Relaxed structures: I41/amd YSi2(001) on Fm-3m CaO(100)

4 cells of YSi2(001) on 5 of CaO(100), with [100] along [01-3]; the film is strained by −4.1% and −4.1% in the plane and +5.3% along its normal. The learned potential PET-MAD placed the film on the substrate, for up to three pairs of terminations. DFT then relaxed up to 6 Å on each side of the interface, with the rest of the substrate held and the rest of the film rigid, and the same atoms of each slab alone.

The interface (40 Ca, 40 O, 32 Si and 16 Y atoms), relaxed in r2SCAN+rVV10:
128
Lattice="3.3892 6.7783 0 -6.7783 3.3892 0 0 0 46.08" pbc="T T F"
Ca -1.694 1.692 6.669
O -3.39 3.386 6.7
O -0.001 3.386 6.7
Ca -5.083 5.081 6.669
Ca -1.694 5.081 6.669
Ca 1.696 5.081 6.669
O -3.39 6.775 6.7
O -0.001 6.775 6.7
O 3.389 6.775 6.7
Ca -1.694 8.47 6.669
O -1.695 1.694 9.045
Ca -6.778 3.388 9.035
Ca -3.389 3.388 9.035
Ca 0.001 3.388 9.035
O -5.085 5.084 9.045
O -1.695 5.084 9.045
O 1.694 5.084 9.045
Ca -3.389 6.777 9.035
Ca 0.001 6.777 9.035
O -1.695 8.473 9.045
O 0 0 11.427
Ca -1.695 1.695 11.427
O -3.389 3.389 11.427
O 0 3.389 11.427
Ca -5.084 5.084 11.427
Ca -1.695 5.084 11.427
Ca 1.695 5.084 11.427
O -3.389 6.778 11.427
O 0 6.778 11.427
Ca -1.695 8.473 11.427
Ca 0 0 13.824
O -1.695 1.695 13.824
Ca -3.389 3.389 13.824
Ca 0 3.389 13.824
O -5.084 5.084 13.824
O -1.695 5.084 13.824
O 1.695 5.084 13.824
Ca -3.389 6.778 13.824
Ca 0 6.778 13.824
O -1.695 8.473 13.824
O 0 0 16.22
Ca -1.695 1.695 16.22
O -3.389 3.389 16.22
O 0 3.389 16.22
Ca -5.084 5.084 16.22
Ca -1.695 5.084 16.22
Ca 1.695 5.084 16.22
O -3.389 6.778 16.22
O 0 6.778 16.22
Ca -1.695 8.473 16.22
Ca 0 0 18.617
O -1.695 1.695 18.617
Ca -3.389 3.389 18.617
Ca 0 3.389 18.617
O -5.084 5.084 18.617
O -1.695 5.084 18.617
O 1.695 5.084 18.617
Ca -3.389 6.778 18.617
Ca 0 6.778 18.617
O -1.695 8.473 18.617
Ca -1.674 8.488 20.937
Ca -1.69 1.689 20.984
O -3.386 3.414 20.991
Ca -5.091 5.076 21.024
Ca -1.703 5.071 21.025
Ca 1.657 5.097 20.992
O 0.002 6.724 21.019
O -3.427 6.778 20.984
O 3.371 6.768 21.015
O 0.022 3.411 21.091
O -1.68 8.467 23.127
O -1.682 1.678 23.198
Ca -3.348 6.994 23.267
Ca -3.404 3.185 23.43
O -5.042 5.051 23.44
O -1.792 5.087 23.437
Ca -0.053 0.031 23.467
Ca -0.017 6.836 23.534
Ca -0.109 3.332 23.627
O 1.683 5.053 23.777
Si -4.657 5.195 25.174
Si -2.228 5.306 25.188
Si -2.007 1.083 26.04
Si -5.427 2.741 25.994
Y 2.032 5.022 26.178
Y -1.205 6.974 27.293
Y 0.411 1.848 27.375
Y -2.93 3.514 27.359
Si -3.824 6.176 28.129
Si -0.247 4.403 28.232
Si -2.22 9.506 28.335
Si 1.37 7.683 28.38
Si -4.613 4.447 29.616
Si -3.01 7.783 29.649
Si -1.223 2.732 29.656
Si 0.476 6.034 29.713
Y -2.101 5.247 30.907
Y 3.004 6.952 30.931
Y -0.404 8.648 30.857
Y 1.291 3.529 30.966
Si -1.248 2.704 32.095
Si -4.637 4.398 32.095
Si 0.447 6.093 32.095
Si -2.942 7.787 32.095
Si 0.449 1.861 33.461
Si -2.94 3.556 33.461
Si 2.144 5.251 33.461
Si -1.245 6.945 33.461
Y -0.398 4.403 34.633
Y -3.787 6.098 34.633
Y 1.297 7.792 34.633
Y -2.093 9.487 34.633
Si 0.45 1.859 35.842
Si -2.939 3.553 35.842
Si 2.145 5.248 35.842
Si -1.244 6.942 35.842
Si 1.288 3.556 37.179
Si -2.101 5.251 37.179
Si 2.983 6.945 37.179
Si -0.406 8.64 37.179
Y -1.252 2.704 38.345
Y -4.641 4.399 38.345
Y 0.443 6.094 38.345
Y -2.946 7.788 38.345
Si 1.288 3.549 39.501
Si -2.101 5.243 39.501
Si 2.982 6.938 39.501
Si -0.407 8.633 39.501

The strained slab of I41/amd YSi2(001) alone (32 Si and 16 Y atoms), relaxed in r2SCAN+rVV10:
48
Lattice="3.3892 6.7783 0 -6.7783 3.3892 0 0 0 26.88" pbc="T T F"
Si -0.427 4.388 6.63
Si -3.821 6.085 6.63
Si 1.267 7.777 6.63
Si -2.126 9.474 6.63
Y 0.418 1.848 7.783
Y -2.972 3.542 7.775
Y 2.112 5.237 7.783
Y -1.277 6.931 7.775
Si -0.432 4.391 8.935
Si -3.817 6.084 8.935
Si 1.263 7.78 8.935
Si -2.123 9.473 8.935
Si -1.277 2.695 10.299
Si -4.664 4.389 10.299
Si 0.418 6.085 10.299
Si -2.97 7.778 10.299
Y 1.266 3.543 11.548
Y -2.123 5.237 11.549
Y 2.961 6.932 11.548
Y -0.428 8.626 11.549
Si -1.276 2.695 12.756
Si -4.665 4.389 12.756
Si 0.419 6.084 12.756
Si -2.97 7.778 12.756
Si 0.421 1.853 14.123
Si -2.968 3.547 14.123
Si 2.116 5.242 14.123
Si -1.273 6.936 14.123
Y -0.426 4.394 15.295
Y -3.815 6.089 15.295
Y 1.269 7.783 15.295
Y -2.12 9.478 15.295
Si 0.423 1.85 16.504
Si -2.967 3.544 16.504
Si 2.117 5.239 16.504
Si -1.272 6.934 16.504
Si 1.26 3.547 17.841
Si -2.129 5.242 17.841
Si 2.955 6.936 17.841
Si -0.434 8.631 17.841
Y -1.28 2.696 19.007
Y -4.669 4.39 19.007
Y 0.415 6.085 19.007
Y -2.974 7.779 19.007
Si 1.26 3.54 20.162
Si -2.129 5.234 20.162
Si 2.954 6.929 20.162
Si -0.435 8.624 20.162
